Relaxed point defects in In2CaI4 (Pnma)

Each is one defect in a periodic cell, named by the atoms that it adds and removes. Nearby atoms may have rearranged, and its site needn't be the most stable one. Unless it was free, the lattice is the bulk crystal's, which may come from another functional.

One interstitial In atom (Ca12I48In25, charge +2, atomic moments summing to 0.7 μB), relaxed in r2SCAN:
85
Lattice="0 -13.9044 0 -14.119 0 0 0 0 -17.133" pbc="T T T"
I -4.058 -3.48 -17.08
I -3.964 -12.771 -16.957
I -3.963 -8.09 -16.958
In -11.128 -3.468 -16.05
In -6.573 -10.429 -15.77
In -6.538 -5.857 -15.841
In -6.535 -1.096 -15.847
In -11.949 -12.641 -15.594
In -11.978 -8.199 -15.609
I -0.695 -10.432 -15.407
I -0.74 -5.712 -15.377
I -0.741 -1.239 -15.377
I -8.353 -3.473 -14.259
Ca -2.771 -3.477 -14.293
Ca -2.524 -12.753 -14.197
I -8.179 -12.749 -14.186
I -8.174 -8.111 -14.186
Ca -2.524 -8.109 -14.196
In -13.14 -3.476 -13.867
I -4.456 -10.432 -13.242
I -4.543 -5.823 -13.235
I -4.545 -1.134 -13.241
I -11.489 -10.429 -12.447
I -11.498 -5.795 -12.323
I -11.502 -1.155 -12.317
I -1.067 -3.482 -11.615
I -1.08 -12.786 -11.483
I -1.076 -8.079 -11.485
Ca -9.501 -12.682 -11.399
Ca -9.498 -8.175 -11.402
Ca -9.498 -3.476 -11.331
I -7.711 -10.429 -10.193
I -7.756 -5.82 -10.201
I -7.756 -1.131 -10.201
In -4.771 -12.743 -10.058
In -4.775 -8.116 -10.057
In -5.061 -3.477 -9.964
In -13.639 -10.433 -9.883
In -13.619 -5.89 -9.665
In -13.62 -1.074 -9.667
I -11.085 -12.753 -8.717
I -11.086 -8.114 -8.723
I -11.051 -3.48 -8.643
I -3.051 -5.742 -8.488
I -3.053 -1.207 -8.484
I -3.004 -10.425 -8.428
In -0.489 -12.701 -7.232
In -0.493 -8.151 -7.232
In -0.453 -3.473 -7.228
In -9.398 -10.431 -6.982
I -6.377 -12.733 -6.907
I -6.378 -8.126 -6.906
In -9.421 -5.827 -6.931
I -6.425 -3.477 -6.867
In -9.409 -1.131 -6.937
Ca -4.561 -10.429 -5.75
Ca -4.571 -5.808 -5.803
Ca -4.572 -1.146 -5.801
I -12.978 -10.426 -5.613
I -12.971 -5.801 -5.618
I -12.972 -1.147 -5.618
I -2.602 -12.753 -4.744
I -2.599 -8.104 -4.744
I -2.63 -3.48 -4.748
I -9.65 -12.71 -3.817
I -9.649 -8.135 -3.817
I -9.645 -3.469 -3.844
I -5.871 -5.839 -2.977
I -5.872 -1.104 -2.975
I -5.829 -10.424 -2.93
Ca -11.611 -5.8 -2.877
Ca -11.613 -1.143 -2.879
Ca -11.646 -10.425 -2.815
In -2.538 -5.831 -1.824
In -2.537 -1.126 -1.823
I -13.425 -12.766 -1.629
I -13.427 -8.084 -1.632
In -2.226 -10.433 -1.485
I -13.263 -3.473 -1.526
In -7.395 -3.472 -1.38
In -7.45 -12.645 -1.316
In -7.45 -8.196 -1.316
I -10.001 -5.891 -0.181
I -9.996 -1.049 -0.186
I -10.146 -10.416 -0.077

I in place of one Ca atom (Ca11I49In24, charge +1), loosely relaxed in r2SCAN:
84
Lattice="0 -13.9044 0 -14.119 0 0 0 0 -17.133" pbc="T T T"
I -4.002 -12.629 -17.073
I -10.238 -10.356 -17.124
I -4.032 -8.181 -17.005
I -10.292 -5.646 -17.026
I -4.023 -3.425 -17.017
In -6.178 -0.962 -16.067
In -6.32 -5.975 -16.017
In -6.684 -10.417 -15.687
In -10.158 -3.237 -15.674
I -0.737 -10.37 -15.497
I -0.826 -1.064 -15.51
In -12.048 -12.497 -15.406
I -0.749 -5.766 -15.424
In -12.121 -8.082 -15.159
Ca -2.58 -12.681 -14.305
Ca -2.581 -8.077 -14.256
Ca -2.517 -3.426 -14.267
I -8.372 -12.928 -14.231
I -8.118 -8.069 -14.153
I -7.809 -3.467 -14.139
I -11.699 -2.226 -13.587
I -4.514 -5.739 -13.354
I -4.528 -10.418 -13.261
I -4.512 -1.105 -13.33
I -11.848 -10.011 -12.566
I -11.416 -5.932 -12.384
I -9.819 -13.069 -11.71
I -1.214 -12.681 -11.54
I -1.339 -8.063 -11.456
Ca -9.533 -8.24 -11.374
Ca -9.514 -3.586 -11.385
I -1.26 -3.489 -11.438
In -13.313 -1.106 -10.924
I -7.796 -5.858 -10.169
I -7.588 -10.249 -10.04
I -7.516 -1.645 -9.976
In -5.179 -12.811 -9.943
In -13.713 -10.317 -9.939
In -4.958 -8.09 -9.941
In -13.68 -5.849 -9.871
In -4.87 -3.604 -9.816
I -11.079 -12.875 -9.041
I -11.245 -3.415 -8.865
I -11.085 -8.166 -8.666
I -3.188 -10.468 -8.433
I -3.076 -1.14 -8.37
I -2.915 -5.867 -8.196
In -0.621 -12.642 -7.289
In -9.267 -10.513 -7.224
In -0.487 -8.205 -7.213
In -0.622 -3.445 -7.235
In -9.31 -1.291 -7.194
In -9.53 -5.762 -7.033
I -6.436 -12.809 -6.776
I -6.415 -8.05 -6.72
I -6.34 -3.573 -6.658
I -12.951 -1.053 -5.775
Ca -4.618 -10.424 -5.709
I -12.963 -5.8 -5.678
Ca -4.536 -1.189 -5.656
I -12.929 -10.482 -5.578
Ca -4.481 -5.837 -5.564
I -2.651 -12.706 -4.652
I -2.585 -8.209 -4.614
I -2.597 -3.457 -4.564
I -9.694 -3.462 -3.781
I -9.694 -12.72 -3.713
I -9.704 -7.987 -3.664
Ca -11.733 -1.144 -3.004
I -6.041 -10.353 -2.934
Ca -11.744 -5.689 -2.886
I -5.974 -1.069 -2.898
Ca -11.634 -10.374 -2.781
I -5.949 -5.855 -2.844
In -2.131 -10.369 -1.666
I -13.468 -8.023 -1.672
I -13.488 -3.391 -1.696
I -13.433 -12.734 -1.625
In -2.176 -1.097 -1.557
In -2.121 -5.8 -1.437
In -7.338 -3.459 -1.395
In -7.534 -12.577 -1.272
In -7.574 -8.162 -1.234
I -10.065 -1.047 -0.241

I in place of one Ca atom (Ca11I49In24, charge +3), loosely relaxed in r2SCAN:
84
Lattice="0 -13.9044 0 -14.119 0 0 0 0 -17.133" pbc="T T T"
I -4.028 -8.132 -16.964
I -4.207 -3.324 -16.793
In -12.009 -7.855 -16.036
In -6.437 -10.481 -15.85
In -6.494 -5.858 -15.821
In -12.046 -12.817 -15.71
I -0.708 -10.376 -15.578
In -6.394 -1.202 -15.551
I -0.742 -5.81 -15.45
I -0.708 -1.245 -15.522
In -11.807 -3.397 -15.419
Ca -2.466 -12.746 -14.525
Ca -2.502 -8.147 -14.257
I -8.102 -8.188 -14.238
I -8.035 -3.46 -14.196
Ca -2.461 -3.519 -14.19
I -7.924 -13.006 -13.937
I -4.347 -10.522 -13.382
I -11.605 -9.779 -13.21
I -4.4 -5.87 -13.236
I -4.296 -1.117 -13.153
I -11.646 -1.418 -12.558
I -11.448 -5.706 -12.4
I -1.069 -12.765 -11.699
I -9.248 -12.186 -11.56
Ca -9.411 -7.905 -11.491
In -13.409 -10.672 -11.369
I -1.157 -3.678 -11.413
Ca -9.508 -3.386 -11.43
I -0.966 -8.459 -11.274
In -4.967 -3.463 -10.375
I -6.938 -9.711 -10.317
I -7.71 -5.683 -10.161
In -5.276 -13.009 -10.053
I -7.535 -1.475 -9.972
In -13.491 -1.388 -10.033
In -13.304 -5.755 -9.725
I -11.896 -11.872 -9.333
In -5.13 -8.435 -8.778
I -10.981 -8.073 -8.797
I -3.513 -6.194 -8.653
I -11.047 -3.415 -8.697
I -3.113 -1.173 -8.526
I -3.205 -10.457 -8.337
In -0.595 -12.874 -7.318
In -0.4 -3.385 -7.309
In -0.379 -8.061 -7.215
In -9.492 -5.734 -6.978
I -6.381 -12.767 -6.802
In -8.948 -1.358 -6.822
I -6.359 -3.583 -6.746
In -9.924 -10.416 -6.564
I -6.541 -8.224 -6.344
Ca -4.514 -1.237 -5.752
I -12.867 -5.739 -5.704
I -12.959 -1.087 -5.742
I -13.038 -10.45 -5.567
Ca -4.547 -5.771 -5.489
Ca -4.502 -10.65 -5.421
I -2.507 -3.544 -4.808
I -2.532 -12.895 -4.651
I -2.628 -8.144 -4.726
I -9.672 -3.381 -3.893
I -9.747 -12.715 -3.816
I -9.741 -8.196 -3.849
I -5.9 -1.153 -3.005
Ca -11.612 -5.72 -2.896
I -5.957 -10.443 -2.809
I -5.984 -5.771 -2.819
Ca -11.695 -1.157 -2.845
Ca -11.716 -10.447 -2.73
I -13.549 -8.011 -1.846
I -13.542 -12.777 -1.676
I -13.474 -3.497 -1.735
In -2.358 -10.404 -1.569
In -2.346 -1.257 -1.641
In -2.315 -5.697 -1.386
In -7.604 -12.803 -1.273
In -7.585 -3.367 -1.307
In -7.648 -8.09 -1.173
I -9.994 -5.692 -0.269
I -10.177 -10.443 -0.07
I -10.179 -1.133 -0.108
I -4.025 -12.83 -0.002

I in place of one Ca atom (Ca11I49In24, charge -1), relaxed in r2SCAN:
84
Lattice="0 -13.9044 0 -14.119 0 0 0 0 -17.133" pbc="T T T"
I -4.001 -12.745 -17.012
I -3.911 -8.086 -17.032
I -3.911 -3.51 -17.033
In -12.105 -12.747 -15.937
In -6.588 -10.487 -15.81
In -6.569 -5.796 -15.768
In -6.589 -1.102 -15.816
In -11.842 -8.06 -15.728
In -11.827 -3.524 -15.713
I -0.681 -10.446 -15.47
I -0.689 -1.143 -15.48
I -0.625 -5.798 -15.442
Ca -2.529 -12.747 -14.281
Ca -2.462 -8.104 -14.279
Ca -2.462 -3.487 -14.28
I -7.851 -12.748 -14.208
I -8.162 -3.493 -14.154
I -8.153 -8.098 -14.142
I -4.419 -10.383 -13.304
I -4.429 -5.798 -13.315
I -4.421 -1.207 -13.312
I -11.714 -9.851 -12.518
I -11.723 -1.737 -12.52
I -11.446 -12.746 -12.444
I -11.424 -5.797 -12.358
I -1.305 -12.751 -11.458
I -1.181 -8.066 -11.465
I -1.18 -3.53 -11.464
Ca -9.396 -8.073 -11.306
Ca -9.401 -3.516 -11.309
I -7.667 -10.337 -10.155
In -5.044 -12.748 -10.095
I -7.671 -5.792 -10.091
I -7.67 -1.254 -10.149
In -4.954 -8.168 -9.972
In -4.956 -3.422 -9.974
In -13.593 -5.797 -9.858
In -13.819 -10.438 -9.822
In -13.819 -1.158 -9.812
I -11.077 -8.125 -8.678
I -11.081 -3.473 -8.683
I -11.05 -12.754 -8.542
I -3.061 -10.44 -8.43
I -3.059 -1.149 -8.439
I -2.956 -5.787 -8.336
In -0.514 -8.093 -7.294
In -0.52 -3.487 -7.285
In -0.187 -12.744 -7.236
In -9.274 -10.497 -7.158
In -9.278 -1.094 -7.161
I -6.341 -12.749 -6.852
In -9.555 -5.798 -6.852
I -6.321 -8.074 -6.794
I -6.324 -3.507 -6.791
Ca -4.517 -10.426 -5.712
Ca -4.488 -5.793 -5.661
Ca -4.515 -1.161 -5.715
I -13.017 -10.377 -5.567
I -12.961 -5.791 -5.617
I -13.016 -1.212 -5.566
I -2.576 -12.744 -4.712
I -2.525 -8.134 -4.692
I -2.531 -3.455 -4.684
I -9.603 -12.748 -3.834
I -9.607 -8.086 -3.821
I -9.612 -3.496 -3.823
Ca -11.536 -10.416 -2.873
I -5.839 -10.428 -2.917
I -5.816 -5.792 -2.883
Ca -11.543 -1.17 -2.873
I -5.84 -1.144 -2.921
Ca -11.571 -5.79 -2.843
I -13.441 -12.744 -1.862
In -2.38 -10.434 -1.651
I -13.379 -8.111 -1.697
I -13.379 -3.472 -1.685
In -2.385 -1.157 -1.65
In -2.252 -5.798 -1.577
In -7.517 -12.737 -1.246
In -7.405 -8.133 -1.216
In -7.41 -3.447 -1.226
I -10.022 -5.794 -0.159
I -10.071 -10.415 -0.135
I -10.076 -1.167 -0.142

I in place of one Ca atom (Ca11I49In24, charge -3), relaxed in r2SCAN:
84
Lattice="0 -13.9044 0 -14.119 0 0 0 0 -17.133" pbc="T T T"
I -4.015 -12.752 -17.127
I -3.998 -8.122 -17.061
I -3.995 -3.475 -17.071
In -6.694 -10.509 -15.86
In -6.517 -5.806 -15.947
In -6.69 -1.086 -15.86
In -11.753 -7.942 -15.692
In -11.725 -3.64 -15.674
I -0.746 -10.39 -15.597
I -0.747 -1.198 -15.596
I -0.738 -5.794 -15.455
Ca -2.509 -12.748 -14.424
Ca -2.526 -8.126 -14.309
Ca -2.53 -3.465 -14.314
In -11.404 -12.752 -14.224
I -8.154 -8.069 -14.235
I -8.162 -3.535 -14.239
I -8.029 -12.751 -14.111
I -4.46 -10.452 -13.36
I -4.501 -5.8 -13.39
I -4.462 -1.141 -13.358
I -11.853 -9.633 -12.873
I -11.854 -1.955 -12.854
I -11.449 -5.791 -12.376
I -1.006 -12.75 -11.773
I -1.313 -8.119 -11.485
I -1.325 -3.478 -11.489
Ca -9.522 -8.126 -11.439
Ca -9.514 -3.466 -11.439
I -10.812 -12.732 -11.111
I -7.617 -10.25 -10.169
I -7.763 -5.798 -10.216
I -7.613 -1.342 -10.174
In -5.185 -12.749 -10.092
In -13.133 -10.729 -10.139
In -4.816 -8.166 -10.077
In -4.776 -3.426 -10.107
In -13.084 -0.826 -10.109
In -13.802 -5.793 -10.028
I -11.075 -8.192 -8.716
I -11.065 -3.408 -8.716
I -3.078 -10.484 -8.469
I -3.081 -1.102 -8.477
I -2.987 -5.788 -8.338
I -10.979 -12.765 -7.463
In -0.52 -8.155 -7.408
In -0.521 -3.414 -7.411
In -0.139 -12.741 -7.265
In -9.042 -10.321 -7.055
In -9.467 -5.8 -7.113
In -9.016 -1.285 -7.071
I -6.37 -12.753 -6.878
I -6.28 -3.561 -6.863
I -6.283 -8.037 -6.847
Ca -4.51 -10.417 -5.73
I -12.976 -5.786 -5.736
Ca -4.513 -1.181 -5.733
Ca -4.498 -5.794 -5.625
I -13.302 -10.308 -5.383
I -13.327 -1.264 -5.375
I -2.677 -12.753 -4.691
I -2.598 -8.107 -4.676
I -2.603 -3.48 -4.669
I -9.699 -8.16 -3.901
I -9.7 -3.414 -3.901
I -9.685 -12.737 -3.698
I -6.011 -10.483 -3.031
Ca -11.596 -5.785 -2.983
I -6.013 -1.101 -3.033
I -5.977 -5.791 -2.921
Ca -11.657 -10.426 -2.78
Ca -11.656 -1.152 -2.783
I -13.51 -12.743 -1.71
I -13.428 -8.022 -1.719
I -13.426 -3.55 -1.712
In -2.166 -10.456 -1.568
In -2.167 -1.139 -1.572
In -2.275 -5.798 -1.526
In -7.541 -8.205 -1.299
In -7.539 -3.378 -1.296
In -7.661 -12.744 -1.227
I -9.883 -5.791 -0.415
I -10.166 -10.412 -0.069
I -10.162 -1.166 -0.076

I in place of one Ca atom (Ca11I49In24, charge -2, atomic moments summing to 0.6 μB), relaxed in r2SCAN:
84
Lattice="0 -13.9044 0 -14.119 0 0 0 0 -17.133" pbc="T T T"
I -4.058 -8.143 -17.086
I -4.057 -3.447 -17.094
In -6.685 -10.448 -15.906
In -6.565 -5.797 -15.946
In -6.688 -1.144 -15.899
In -11.857 -8.023 -15.774
In -11.835 -3.574 -15.769
I -0.752 -10.391 -15.595
I -0.749 -1.195 -15.595
I -0.78 -5.796 -15.52
Ca -2.52 -12.748 -14.456
Ca -2.558 -8.124 -14.359
Ca -2.558 -3.464 -14.362
I -8.138 -8.083 -14.235
I -8.154 -3.517 -14.234
I -8.089 -12.749 -14.008
In -11.013 -12.763 -13.543
I -4.473 -10.466 -13.379
I -4.509 -5.793 -13.399
I -4.475 -1.126 -13.372
I -11.793 -9.755 -12.876
I -11.811 -1.858 -12.862
I -11.443 -5.805 -12.416
I -1.013 -12.747 -11.775
I -1.258 -8.085 -11.551
I -1.269 -3.51 -11.544
Ca -9.491 -8.113 -11.441
Ca -9.494 -3.481 -11.434
I -10.903 -12.758 -10.711
I -7.601 -10.248 -10.195
I -7.757 -5.794 -10.202
I -7.604 -1.338 -10.19
In -5.089 -12.744 -10.103
In -13.505 -10.507 -10.116
In -4.834 -8.146 -10.07
In -4.827 -3.438 -10.083
In -13.51 -1.083 -10.106
In -13.689 -5.8 -9.996
I -11.073 -8.213 -8.751
I -11.073 -3.388 -8.744
I -3.034 -10.479 -8.5
I -3.04 -1.099 -8.505
I -2.927 -5.786 -8.359
In -0.52 -8.159 -7.388
In -0.52 -3.413 -7.39
In -14.103 -12.74 -7.306
I -10.861 -12.729 -7.323
In -8.927 -10.229 -7.075
In -9.571 -5.796 -7.069
In -8.934 -1.34 -7.08
I -6.335 -12.745 -6.918
I -6.215 -8.012 -6.881
I -6.215 -3.561 -6.887
I -12.962 -5.788 -5.753
Ca -4.473 -10.425 -5.743
Ca -4.477 -1.161 -5.745
Ca -4.424 -5.786 -5.643
I -13.298 -10.33 -5.396
I -13.289 -1.251 -5.402
I -2.633 -12.751 -4.711
I -2.552 -8.119 -4.689
I -2.553 -3.458 -4.683
I -9.719 -8.149 -3.905
I -9.719 -3.439 -3.897
I -9.671 -12.752 -3.668
I -6.038 -10.473 -3.068
I -6.043 -1.112 -3.07
Ca -11.636 -5.793 -2.962
I -5.966 -5.794 -2.962
Ca -11.653 -10.439 -2.777
Ca -11.655 -1.149 -2.775
I -13.52 -12.746 -1.736
I -13.461 -8.045 -1.741
I -13.457 -3.538 -1.74
In -2.161 -10.47 -1.588
In -2.164 -1.121 -1.593
In -2.346 -5.795 -1.542
In -7.582 -8.175 -1.363
In -7.575 -3.414 -1.36
In -7.625 -12.746 -1.256
I -9.97 -5.795 -0.359
I -10.171 -10.431 -0.06
I -10.172 -1.147 -0.058
I -4.022 -12.749 -0.021

I in place of one In atom (Ca12I49In23, charge +2), loosely relaxed in r2SCAN:
84
Lattice="0 -13.9044 0 -14.119 0 0 0 0 -17.133" pbc="T T T"
I -4.099 -7.994 -17.04
I -11.109 -0.312 -16.96
I -4.548 -13.26 -16.686
I -4.23 -3.35 -16.633
In -6.498 -10.399 -15.903
In -6.591 -5.893 -15.852
I -0.811 -10.464 -15.662
In -12.017 -3.068 -15.619
I -0.636 -5.827 -15.506
I -0.795 -1.196 -15.466
In -11.726 -8.057 -15.23
In -6.038 -1.412 -15.118
Ca -2.458 -8.191 -14.364
I -7.855 -13.195 -14.287
Ca -2.422 -12.657 -14.285
I -8.24 -8.161 -14.177
Ca -2.357 -3.635 -14.143
I -7.5 -3.489 -13.655
I -4.486 -10.443 -13.349
I -4.349 -5.916 -13.223
I -4.182 -1.179 -12.932
I -11.458 -10.442 -12.438
I -11.431 -5.756 -12.395
I -11.449 -1.192 -12.444
I -1.124 -8.125 -11.566
Ca -9.534 -12.765 -11.48
I -1.098 -12.703 -11.534
I -0.948 -3.502 -11.484
Ca -9.543 -8.123 -11.375
Ca -9.589 -3.434 -11.271
I -7.741 -10.451 -10.28
In -4.647 -8.104 -10.21
I -7.78 -5.799 -10.146
In -5.008 -3.555 -10.078
I -7.759 -1.112 -10.149
In -4.785 -12.555 -10.008
In -13.649 -10.403 -9.924
In -13.619 -5.848 -9.861
In -13.576 -1.106 -9.871
I -11.084 -12.697 -8.775
I -11.066 -8.121 -8.67
I -3.06 -1.178 -8.663
I -11.099 -3.452 -8.613
I -3.088 -5.746 -8.488
I -3.032 -10.322 -8.327
In -0.496 -12.696 -7.299
In -0.471 -3.43 -7.279
In -0.43 -8.024 -7.227
In -9.338 -10.433 -7.063
In -9.408 -1.016 -7.091
I -6.39 -12.689 -6.978
In -9.368 -5.853 -7.043
I -6.442 -8.035 -6.818
I -6.471 -3.438 -6.799
Ca -4.493 -1.122 -5.996
Ca -4.565 -5.732 -5.795
I -13.017 -10.366 -5.702
Ca -4.695 -10.368 -5.654
I -12.957 -5.689 -5.556
I -12.991 -1.129 -5.638
I -2.707 -12.723 -4.824
I -2.673 -3.407 -4.757
I -2.744 -8.02 -4.594
I -9.827 -3.289 -3.919
I -9.858 -12.652 -3.774
I -9.78 -8.078 -3.802
I -5.967 -0.795 -3.25
Ca -11.845 -10.342 -2.854
I -6.06 -5.523 -2.881
I -6.002 -10.511 -2.845
Ca -11.751 -5.858 -2.736
In -7.306 -3.098 -2.707
Ca -11.955 -0.83 -2.748
I -13.961 -12.512 -2.031
In -2.667 -10.3 -1.846
I -13.705 -8.045 -1.718
I -13.493 -3.394 -1.702
In -2.076 -5.787 -1.4
In -2.103 -1.137 -1.434
In -7.978 -8.221 -1.139
In -8.355 -12.744 -0.858
I -10.311 -10.27 -0.129
I -10.22 -5.793 -0.069
I -8.005 -2.515 -0.072

I in place of one In atom (Ca12I49In23, charge -2), relaxed in r2SCAN:
84
Lattice="0 -13.9044 0 -14.119 0 0 0 0 -17.133" pbc="T T T"
I -3.987 -12.726 -16.97
I -4.03 -8.086 -17.014
I -4.034 -3.555 -17.034
In -6.58 -10.463 -15.86
In -6.754 -5.765 -15.835
In -6.54 -1.148 -15.806
In -11.642 -8.248 -15.649
I -0.874 -1.226 -15.576
I -0.714 -10.379 -15.495
I -0.66 -5.801 -15.488
In -11.758 -2.179 -15.24
I -11.597 -13.016 -14.761
Ca -2.418 -12.731 -14.267
Ca -2.479 -8.076 -14.328
Ca -2.513 -3.565 -14.319
I -8.238 -8.149 -14.147
I -8.193 -3.407 -14.089
I -7.634 -12.743 -13.924
I -4.348 -10.392 -13.254
I -4.496 -5.82 -13.293
I -4.344 -1.207 -13.238
I -11.696 -10.054 -12.254
I -11.472 -5.803 -12.323
Ca -10.081 -12.78 -12.016
I -11.697 -1.624 -11.913
I -0.956 -12.782 -11.528
I -1.218 -8.056 -11.492
I -1.24 -3.536 -11.487
Ca -9.52 -8.067 -11.305
Ca -9.445 -3.627 -11.235
I -7.902 -10.553 -10.321
I -7.867 -1.086 -10.287
In -5.111 -12.764 -10.183
In -4.734 -8.17 -10.206
I -7.596 -5.876 -10.172
In -4.754 -3.467 -10.228
In -13.618 -5.805 -9.877
In -13.699 -10.384 -9.802
In -13.881 -1.207 -9.647
I -11.183 -12.745 -8.962
I -11.013 -8.075 -8.569
I -3.101 -10.482 -8.513
I -3.099 -5.804 -8.51
I -10.956 -3.627 -8.482
I -3.161 -1.14 -8.517
In -0.494 -12.722 -7.297
In -0.457 -8.127 -7.306
In -0.422 -3.539 -7.263
In -9.332 -10.545 -7.227
In -9.358 -1.089 -7.212
I -6.374 -8.174 -6.95
I -6.364 -12.754 -6.935
I -6.408 -3.476 -6.927
In -9.29 -5.845 -6.741
Ca -4.541 -10.437 -5.764
Ca -4.588 -5.821 -5.805
Ca -4.588 -1.188 -5.763
I -13.019 -10.441 -5.651
I -12.987 -1.157 -5.705
I -13.031 -5.833 -5.574
I -2.624 -12.78 -4.791
I -2.595 -8.12 -4.814
I -2.621 -3.499 -4.816
I -9.648 -12.72 -3.968
I -9.704 -8.096 -3.893
I -9.681 -3.543 -3.948
I -5.9 -10.38 -3.015
I -5.861 -5.833 -3.04
I -5.908 -1.193 -2.983
Ca -11.604 -10.476 -2.876
Ca -11.595 -1.149 -2.942
Ca -11.645 -5.777 -2.787
I -13.458 -12.787 -1.841
I -13.456 -3.412 -1.803
I -13.4 -8.154 -1.689
In -2.278 -1.191 -1.563
In -2.256 -5.816 -1.487
In -7.527 -12.714 -1.374
In -2.139 -10.426 -1.399
In -7.608 -8.095 -1.33
In -7.589 -3.537 -1.345
I -9.742 -1.156 -0.514
I -9.943 -10.398 -0.294
I -10.127 -5.763 -0.119

I in place of one In atom (Ca12I49In23, charge +1, atomic moments summing to 0.7 μB), loosely relaxed in r2SCAN:
84
Lattice="0 -13.9044 0 -14.119 0 0 0 0 -17.133" pbc="T T T"
I -4.1 -8.003 -17.007
I -11.023 -0.392 -16.968
I -4.271 -12.967 -16.801
I -4.092 -3.409 -16.781
In -6.489 -10.389 -15.858
In -6.581 -5.788 -15.796
I -0.738 -10.405 -15.585
In -12.008 -3.133 -15.643
I -0.634 -5.812 -15.464
I -0.74 -1.166 -15.437
In -11.748 -8.142 -15.232
In -6.109 -1.263 -15.155
Ca -2.381 -12.637 -14.271
Ca -2.46 -8.146 -14.347
I -7.918 -12.926 -14.185
I -8.251 -8.154 -14.152
Ca -2.396 -3.559 -14.187
I -7.608 -3.455 -13.658
I -4.454 -10.408 -13.312
I -4.337 -5.861 -13.207
I -4.13 -1.124 -12.931
I -11.501 -10.42 -12.37
I -11.445 -5.778 -12.362
I -11.457 -1.185 -12.415
Ca -9.564 -12.742 -11.467
I -1.05 -12.66 -11.5
I -1.146 -8.116 -11.533
I -0.901 -3.509 -11.538
Ca -9.542 -8.123 -11.352
Ca -9.597 -3.454 -11.277
In -4.564 -8.103 -10.279
I -7.746 -10.441 -10.249
In -5.074 -3.516 -10.155
I -7.777 -5.814 -10.116
I -7.778 -1.097 -10.134
In -4.809 -12.578 -10.046
In -13.644 -10.385 -9.851
In -13.592 -1.123 -9.88
In -13.621 -5.826 -9.838
I -11.094 -12.703 -8.748
I -3.076 -1.181 -8.681
I -11.061 -8.11 -8.642
I -3.09 -5.709 -8.553
I -11.079 -3.454 -8.587
I -3.054 -10.342 -8.338
In -0.519 -12.699 -7.308
In -0.478 -3.428 -7.305
In -0.498 -8.036 -7.21
In -9.335 -10.43 -7.059
In -9.38 -1.01 -7.096
I -6.396 -12.695 -6.981
In -9.337 -5.869 -7.026
I -6.439 -8.05 -6.846
I -6.461 -3.443 -6.842
Ca -4.494 -1.126 -6.01
Ca -4.535 -5.753 -5.858
I -13.02 -10.374 -5.704
Ca -4.69 -10.369 -5.649
I -12.99 -5.697 -5.57
I -13.024 -1.121 -5.629
I -2.722 -12.738 -4.82
I -2.677 -3.415 -4.797
I -2.745 -8.028 -4.633
I -9.889 -3.336 -3.999
I -9.855 -12.686 -3.757
I -9.78 -8.081 -3.821
I -5.998 -0.851 -3.265
I -6.076 -5.609 -2.997
I -6.049 -10.492 -2.871
Ca -11.827 -10.348 -2.85
In -7.37 -3.182 -2.803
Ca -11.773 -5.892 -2.748
Ca -11.959 -0.854 -2.729
I -13.924 -12.502 -2.002
I -13.693 -8.089 -1.725
I -13.476 -3.426 -1.701
In -2.729 -10.457 -1.647
In -2.105 -5.765 -1.338
In -2.153 -1.139 -1.337
In -7.935 -8.228 -1.138
In -8.331 -12.799 -0.828
I -8.053 -2.733 -0.176
I -10.26 -10.309 -0.148
I -10.288 -5.887 -0.064

I in place of one In atom (Ca12I49In23, charge -1, atomic moments summing to 0.6 μB), relaxed in r2SCAN:
84
Lattice="0 -13.9044 0 -14.119 0 0 0 0 -17.133" pbc="T T T"
I -3.946 -3.519 -17.051
I -3.921 -12.8 -16.975
I -4.047 -8.098 -17.015
In -6.531 -10.505 -15.85
In -6.751 -5.762 -15.826
In -6.472 -1.176 -15.841
In -11.595 -8.22 -15.65
I -0.722 -10.369 -15.514
I -0.636 -5.849 -15.483
I -0.708 -1.286 -15.539
In -11.783 -1.533 -15.172
I -11.646 -12.685 -14.684
Ca -2.381 -12.722 -14.266
Ca -2.498 -8.097 -14.332
Ca -2.471 -3.619 -14.313
I -8.212 -8.171 -14.163
I -8.246 -3.396 -14.147
I -7.675 -12.803 -13.949
I -4.356 -10.44 -13.265
I -4.497 -5.82 -13.309
I -4.282 -1.218 -13.294
I -11.479 -5.832 -12.337
I -11.682 -10.02 -12.16
I -11.705 -1.634 -12.084
Ca -9.968 -12.72 -11.846
I -0.921 -12.778 -11.545
I -1.259 -8.088 -11.481
I -1.237 -3.574 -11.47
Ca -9.482 -8.046 -11.302
Ca -9.445 -3.656 -11.299
I -7.902 -10.572 -10.315
I -7.927 -1.085 -10.312
In -5.163 -12.778 -10.162
In -4.627 -8.168 -10.248
I -7.585 -5.855 -10.174
In -4.69 -3.504 -10.24
In -13.598 -5.848 -9.852
In -13.736 -10.395 -9.754
In -13.941 -1.226 -9.659
I -11.226 -12.791 -8.934
I -11 -8.07 -8.558
I -11.013 -3.602 -8.581
I -3.124 -10.513 -8.509
I -3.088 -5.81 -8.469
I -3.145 -1.144 -8.538
In -0.524 -12.729 -7.287
In -0.494 -8.135 -7.277
In -9.372 -10.554 -7.184
In -0.45 -3.556 -7.235
In -9.389 -1.134 -7.199
I -6.399 -12.783 -6.933
I -6.416 -8.174 -6.936
I -6.409 -3.481 -6.938
In -9.31 -5.839 -6.798
Ca -4.588 -10.445 -5.77
Ca -4.619 -5.831 -5.784
Ca -4.589 -1.202 -5.79
I -13.031 -10.463 -5.659
I -13.002 -1.168 -5.706
I -13.03 -5.834 -5.584
I -2.636 -12.783 -4.8
I -2.63 -8.137 -4.794
I -2.63 -3.51 -4.799
I -9.662 -12.77 -3.944
I -9.691 -8.116 -3.914
I -9.671 -3.494 -3.899
I -5.924 -10.422 -2.994
I -5.905 -5.807 -3.016
I -5.862 -1.191 -2.987
Ca -11.614 -10.471 -2.888
Ca -11.652 -1.167 -2.939
Ca -11.617 -5.787 -2.809
I -13.473 -12.783 -1.808
I -13.469 -3.445 -1.799
I -13.394 -8.153 -1.694
In -2.279 -1.206 -1.746
In -2.205 -5.847 -1.481
In -7.53 -12.716 -1.417
In -2.16 -10.419 -1.419
In -7.504 -3.543 -1.352
In -7.621 -8.105 -1.313
I -9.907 -1.181 -0.36
I -9.912 -10.417 -0.327
I -10.1 -5.766 -0.132
